Relaxed crystal structures

GaAs (P63mc), relaxed in r2SCANh:
{"group": "P6_3mc", "cell": {"a": 3.987, "c": 6.569}, "sites": [["Ga", "2b", "1/3", "2/3", 0], ["As", "2b", "1/3", "2/3", 0.3739]]}

Ga16BiAs15 (P3m1), relaxed in r2SCANh:
{"group": "P3m1", "cell": {"a": 8.032, "c": 13.232}, "sites": [["Bi", "1a", 0, 0, 0.1839], ["Ga", "1a", 0, 0, 0.9841], ["Ga", "3d", 0.4995, 0.5005, -0.0003], ["As", "3d", 0.4997, 0.5003, 0.187], ["Ga", "3d", 0.1752, 0.8248, 0.2545], ["Ga", "1c", "2/3", "1/3", 0.2501], ["As", "3d", 0.1682, 0.8318, 0.4397], ["As", "1c", "2/3", "1/3", 0.4366], ["Ga", "1a", 0, 0, 0.4987], ["Ga", "3d", 0.5008, 0.4992, 0.5013], ["As", "1a", 0, 0, 0.6859], ["As", "3d", 0.5011, 0.4989, 0.6868], ["Ga", "3d", 0.1677, 0.8323, 0.7472], ["Ga", "1c", "2/3", "1/3", 0.7518], ["As", "3d", 0.1687, 0.8313, 0.9328], ["As", "1c", "2/3", "1/3", 0.9386]]}

Ga16As15I (P3m1), relaxed in r2SCANh:
{"group": "P3m1", "cell": {"a": 8.044, "c": 13.291}, "sites": [["I", "1a", 0, 0, 0.181], ["Ga", "1a", 0, 0, 0.9852], ["Ga", "3d", 0.5008, 0.4992, -0.0048], ["As", "3d", 0.507, 0.493, 0.1796], ["Ga", "3d", 0.2219, 0.7781, 0.2674], ["Ga", "1c", "2/3", "1/3", 0.253], ["As", "3d", 0.1678, 0.8322, 0.4402], ["As", "1c", "2/3", "1/3", 0.438], ["Ga", "1a", 0, 0, 0.4954], ["Ga", "3d", 0.5001, 0.4999, 0.5024], ["As", "1a", 0, 0, 0.683], ["As", "3d", 0.5005, 0.4995, 0.6868], ["Ga", "3d", 0.1665, 0.8335, 0.7468], ["Ga", "1c", "2/3", "1/3", 0.7484], ["As", "3d", 0.1679, 0.8321, 0.9324], ["As", "1c", "2/3", "1/3", 0.9328]]}

AgGa15As15I (P3m1), relaxed in r2SCANh:
{"group": "P3m1", "cell": {"a": 8.078, "c": 13.234}, "sites": [["I", "1a", 0, 0, 0.1976], ["Ag", "1a", 0, 0, 0.9822], ["Ga", "3d", 0.4951, 0.5049, -0.0142], ["As", "3d", 0.5021, 0.4979, 0.1789], ["Ga", "3d", 0.191, 0.809, 0.2584], ["Ga", "1c", "2/3", "1/3", 0.2509], ["As", "3d", 0.1689, 0.8311, 0.44], ["As", "1c", "2/3", "1/3", 0.4361], ["Ga", "1a", 0, 0, 0.4991], ["Ga", "3d", 0.5015, 0.4985, 0.5025], ["As", "1a", 0, 0, 0.6854], ["As", "3d", 0.5008, 0.4992, 0.6861], ["Ga", "3d", 0.1681, 0.8319, 0.7485], ["Ga", "1c", "2/3", "1/3", 0.7503], ["As", "3d", 0.1689, 0.8311, 0.9316], ["As", "1c", "2/3", "1/3", 0.937]]}

AgGa15As15I (Cm), no spin, relaxed in r2SCANh:
{"group": "Cm", "cell": {"a": 13.856, "b": 8.076, "c": 13.319, "beta": 90.35}, "sites": [["I", "2a", 1.0018, 0, 0.1788], ["Ga", "2a", 0.0038, 0, 0.9706], ["Ga", "2a", 0.5017, 0, 1.0002], ["Ga", "4b", 0.2525, 0.2569, 0.9973], ["As", "2a", 0.5015, 0, 0.1867], ["As", "4b", 0.2474, 0.2588, 0.1786], ["Ag", "2a", 0.1938, 0, 0.2635], ["Ga", "4b", 0.901, 0.2765, 0.2541], ["Ga", "2a", 0.6721, 0, 0.2496], ["As", "2a", 0.1653, 0, 0.4465], ["As", "4b", 0.9138, 0.2501, 0.4374], ["As", "2a", 0.6678, 0, 0.4356], ["Ga", "2a", 0.0001, 0, 0.4992], ["Ga", "2a", 0.5004, 0, 0.4955], ["Ga", "4b", 0.2465, 0.2478, 0.5028], ["As", "2a", -0.0015, 0, 0.6859], ["As", "2a", 0.4996, 0, 0.6819], ["As", "4b", 0.2496, 0.2528, 0.6875], ["Ga", "2a", 0.1679, 0, 0.7457], ["Ga", "4b", 0.917, 0.2516, 0.7459], ["Ga", "2a", 0.6654, 0, 0.7485], ["As", "2a", 0.1745, 0, 0.9324], ["As", "4b", 0.918, 0.2546, 0.9316], ["As", "2a", 0.6661, 0, 0.933]]}

CdGa15As15Po (Cm), relaxed in r2SCANh:
{"group": "Cm", "cell": {"a": 13.938, "b": 8.072, "c": 13.318, "beta": 90.12}, "sites": [["Po", "2a", 1.0065, 0, 0.1808], ["Ga", "2a", 0.0003, 0, 0.9772], ["Ga", "2a", 0.5007, 0, 0.0005], ["Ga", "4b", 0.2513, 0.2532, 0.9965], ["As", "2a", 0.5001, 0, 0.1873], ["As", "4b", 0.2525, 0.2626, 0.1797], ["Cd", "2a", 0.1937, 0, 0.2649], ["Ga", "4b", 0.9097, 0.2618, 0.2519], ["Ga", "2a", 0.6693, 0, 0.2489], ["As", "2a", 0.1665, 0, 0.4529], ["As", "4b", 0.9147, 0.2507, 0.4374], ["As", "2a", 0.6673, 0, 0.4355], ["Ga", "2a", -0.0018, 0, 0.5006], ["Ga", "2a", 0.5004, 0, 0.4972], ["Ga", "4b", 0.2489, 0.2517, 0.5039], ["As", "2a", 0.9992, 0, 0.6868], ["As", "2a", 0.5005, 0, 0.6832], ["As", "4b", 0.2503, 0.2532, 0.6883], ["Ga", "2a", 0.1682, 0, 0.7461], ["Ga", "4b", 0.9171, 0.252, 0.7467], ["Ga", "2a", 0.6657, 0, 0.7502], ["As", "2a", 0.1704, 0, 0.9321], ["As", "4b", 0.9169, 0.2549, 0.9316], ["As", "2a", 0.6658, 0, 0.9351]]}

CdGa15As15Po (Cm), relaxed in HSEsol:
{"group": "Cm", "cell": {"a": 13.87, "b": 8.033, "c": 13.243, "beta": 90.1}, "sites": [["Po", "2a", 0.0063, 0, 0.1807], ["Ga", "2a", 0.0003, 0, 0.977], ["Ga", "2a", 0.5006, 0, 0.0007], ["Ga", "4b", 0.2511, 0.253, 0.9965], ["As", "2a", 0.5, 0, 0.1874], ["As", "4b", 0.2521, 0.2624, 0.1798], ["Cd", "2a", 0.1928, 0, 0.2643], ["Ga", "4b", 0.9095, 0.2618, 0.2518], ["Ga", "2a", 0.6689, 0, 0.2491], ["As", "2a", 0.1666, 0, 0.4526], ["As", "4b", 0.9148, 0.2506, 0.4374], ["As", "2a", 0.6673, 0, 0.4356], ["Ga", "2a", -0.0017, 0, 0.5004], ["Ga", "2a", 0.5004, 0, 0.4971], ["Ga", "4b", 0.2489, 0.2518, 0.5038], ["As", "2a", 0.9992, 0, 0.6868], ["As", "2a", 0.5005, 0, 0.6831], ["As", "4b", 0.2502, 0.2533, 0.6883], ["Ga", "2a", 0.1682, 0, 0.7458], ["Ga", "4b", 0.9171, 0.2521, 0.7466], ["Ga", "2a", 0.6656, 0, 0.7502], ["As", "2a", 0.1705, 0, 0.932], ["As", "4b", 0.9168, 0.2551, 0.9317], ["As", "2a", 0.6658, 0, 0.9351]]}

CuGa15As15I (Cm), relaxed in r2SCANh:
{"group": "Cm", "cell": {"a": 13.83, "b": 8.031, "c": 13.228, "beta": 90.16}, "sites": [["I", "2a", 0.004, 0, 0.1837], ["Ga", "2a", 0.0025, 0, 0.9725], ["Ga", "2a", 0.5012, 0, -0.0002], ["Ga", "4b", 0.2508, 0.2552, 1.0015], ["As", "2a", 0.5021, 0, 0.1867], ["As", "4b", 0.2432, 0.2463, 0.1848], ["Cu", "2a", 0.1868, 0, 0.2579], ["Ga", "4b", 0.9008, 0.278, 0.2552], ["Ga", "2a", 0.6725, 0, 0.2503], ["As", "2a", 0.1671, 0, 0.4333], ["As", "4b", 0.9148, 0.2498, 0.4384], ["As", "2a", 0.668, 0, 0.4365], ["Ga", "2a", 0.0037, 0, 0.497], ["Ga", "2a", 0.5009, 0, 0.4967], ["Ga", "4b", 0.2463, 0.2453, 0.5005], ["As", "2a", 0.9994, 0, 0.6849], ["As", "2a", 0.4999, 0, 0.6837], ["As", "4b", 0.2492, 0.2514, 0.6865], ["Ga", "2a", 0.1675, 0, 0.7471], ["Ga", "4b", 0.9163, 0.251, 0.7459], ["Ga", "2a", 0.666, 0, 0.7488], ["As", "2a", 0.1731, 0, 0.934], ["As", "4b", 0.9161, 0.2542, 0.933], ["As", "2a", 0.6665, 0, 0.9349]]}

AuGa15As15I (Cm), relaxed in r2SCANh:
{"group": "Cm", "cell": {"a": 13.86, "b": 8.069, "c": 13.308, "beta": 90.14}, "sites": [["I", "2a", 1.0045, 0, 0.1804], ["Ga", "2a", 0.0025, 0, 0.9735], ["Ga", "2a", 0.5013, 0, 0], ["Ga", "4b", 0.2515, 0.2557, 0.997], ["As", "2a", 0.5005, 0, 0.1866], ["As", "4b", 0.2473, 0.2606, 0.1789], ["Au", "2a", 0.2069, 0, 0.2666], ["Ga", "4b", 0.9005, 0.2766, 0.2545], ["Ga", "2a", 0.6697, 0, 0.2505], ["As", "2a", 0.1674, 0, 0.4458], ["As", "4b", 0.9144, 0.2498, 0.4375], ["As", "2a", 0.6676, 0, 0.4361], ["Ga", "2a", 0.0009, 0, 0.4977], ["Ga", "2a", 0.5003, 0, 0.4961], ["Ga", "4b", 0.2472, 0.2487, 0.5032], ["As", "2a", 0.9997, 0, 0.6849], ["As", "2a", 0.4998, 0, 0.6825], ["As", "4b", 0.2503, 0.253, 0.688], ["Ga", "2a", 0.1683, 0, 0.746], ["Ga", "4b", 0.9176, 0.2509, 0.7461], ["Ga", "2a", 0.6655, 0, 0.7487], ["As", "2a", 0.1729, 0, 0.9326], ["As", "4b", 0.9175, 0.2544, 0.932], ["As", "2a", 0.6659, 0, 0.9333]]}

CuGa15As15I (Cm), relaxed in r2SCANh:
{"group": "Cm", "cell": {"a": 13.911, "b": 16.042, "c": 6.595, "beta": 90}, "sites": [["I", "2a", -0.0011, 0, 0.3702], ["Cu", "2a", -0.0012, 0, 0.9517], ["Ga", "2a", 0.5006, 0, -0.0026], ["Ga", "4b", -0.0035, 0.2485, 0.9936], ["Ga", "4b", 0.251, 0.1225, 0.9934], ["Ga", "4b", 0.7492, 0.1276, 0.9944], ["As", "2a", 0.5002, 0, 0.372], ["As", "4b", 0, 0.2511, 0.3692], ["As", "4b", 0.2523, 0.1271, 0.3695], ["As", "4b", 0.7444, 0.126, 0.3705], ["Ga", "2a", 0.1924, 0, 0.5236], ["Ga", "4b", 0.9015, 0.1439, 0.5241], ["Ga", "2a", 0.6654, 0, 0.5051], ["Ga", "4b", 0.1643, 0.2485, 0.505], ["Ga", "4b", 0.4184, 0.1245, 0.5005], ["As", "2a", 0.1641, 0, 0.8818], ["As", "4b", 0.915, 0.1234, 0.8822], ["As", "2a", 0.6671, 0, 0.8772], ["As", "4b", 0.1642, 0.2476, 0.8768], ["As", "4b", 0.418, 0.1246, 0.8735]]}

AuGa15As15I (Cm), relaxed in r2SCANh:
{"group": "Cm", "cell": {"a": 13.974, "b": 16.108, "c": 6.624, "beta": 90}, "sites": [["I", "2a", -0.0011, 0, 0.3873], ["Au", "2a", -0.0004, 0, 0.9254], ["Ga", "2a", 0.5007, 0, -0.0024], ["Ga", "4b", -0.0032, 0.2497, 0.9952], ["Ga", "4b", 0.2543, 0.1241, 0.995], ["Ga", "4b", 0.745, 0.1287, 0.9958], ["As", "2a", 0.5001, 0, 0.3719], ["As", "4b", 0.0001, 0.2511, 0.3692], ["As", "4b", 0.2533, 0.1277, 0.3696], ["As", "4b", 0.7431, 0.1261, 0.3706], ["Ga", "2a", 0.1948, 0, 0.5205], ["Ga", "4b", 0.9, 0.1451, 0.5214], ["Ga", "2a", 0.6647, 0, 0.5056], ["Ga", "4b", 0.164, 0.2481, 0.5057], ["Ga", "4b", 0.4191, 0.1246, 0.5011], ["As", "2a", 0.1745, 0, 0.8795], ["As", "4b", 0.9087, 0.1303, 0.8801], ["As", "2a", 0.6667, 0, 0.8771], ["As", "4b", 0.1629, 0.2459, 0.8766], ["As", "4b", 0.4199, 0.1243, 0.8732]]}

AuGa15As15I (Pm), relaxed in r2SCANh:
{"group": "Pm", "cell": {"a": 6.975, "b": 16.145, "c": 6.621, "beta": 90.03}, "sites": [["I", "1a", 0.002, 0, 0.3871], ["Au", "1a", 0.0043, 0, 0.9235], ["Ga", "2c", 0.9961, 0.2558, 0.9944], ["Ga", "1b", -0.0029, 0.5, 0.9984], ["Ga", "2c", 0.5064, 0.1284, 0.9929], ["Ga", "2c", 0.4968, 0.3761, 0.9987], ["As", "2c", 0.0028, 0.2562, 0.3684], ["As", "1b", 0.0006, 0.5, 0.3717], ["As", "2c", 0.4974, 0.1292, 0.368], ["As", "2c", 0.4993, 0.3759, 0.373], ["Ga", "1a", 0.3922, 0, 0.5256], ["Ga", "2c", 0.8113, 0.1483, 0.5219], ["Ga", "2c", 0.3306, 0.253, 0.5057], ["Ga", "1b", 0.3324, 0.5, 0.5006], ["Ga", "2c", 0.8314, 0.3782, 0.5006], ["As", "1a", 0.3572, 0, 0.8836], ["As", "2c", 0.8344, 0.1331, 0.8802], ["As", "2c", 0.3291, 0.252, 0.8768], ["As", "1b", 0.3292, 0.5, 0.8738], ["As", "2c", 0.8282, 0.3785, 0.8728]]}

CuGa15As15At (Cm), relaxed in r2SCANh:
{"group": "Cm", "cell": {"a": 13.925, "b": 16.062, "c": 6.607, "beta": 89.99}, "sites": [["At", "2a", 0.999, 0, 0.3636], ["Cu", "2a", 0.9987, 0, 0.9313], ["Ga", "2a", 0.5006, 0, 0.9976], ["Ga", "4b", 0.9965, 0.2487, 0.9939], ["Ga", "4b", 0.2513, 0.1227, 0.9939], ["Ga", "4b", 0.7487, 0.1277, 0.9948], ["As", "2a", 0.5004, 0, 0.3719], ["As", "4b", -0.0001, 0.2514, 0.369], ["As", "4b", 0.2533, 0.1274, 0.3695], ["As", "4b", 0.7434, 0.1264, 0.3706], ["Ga", "2a", 0.1947, 0, 0.5232], ["Ga", "4b", 0.9001, 0.1455, 0.5237], ["Ga", "2a", 0.6653, 0, 0.5054], ["Ga", "4b", 0.1639, 0.248, 0.5052], ["Ga", "4b", 0.4191, 0.1244, 0.5006], ["As", "2a", 0.1653, 0, 0.8803], ["As", "4b", 0.9142, 0.1244, 0.8808], ["As", "2a", 0.6671, 0, 0.8773], ["As", "4b", 0.164, 0.2474, 0.8768], ["As", "4b", 0.4181, 0.1244, 0.8733]]}
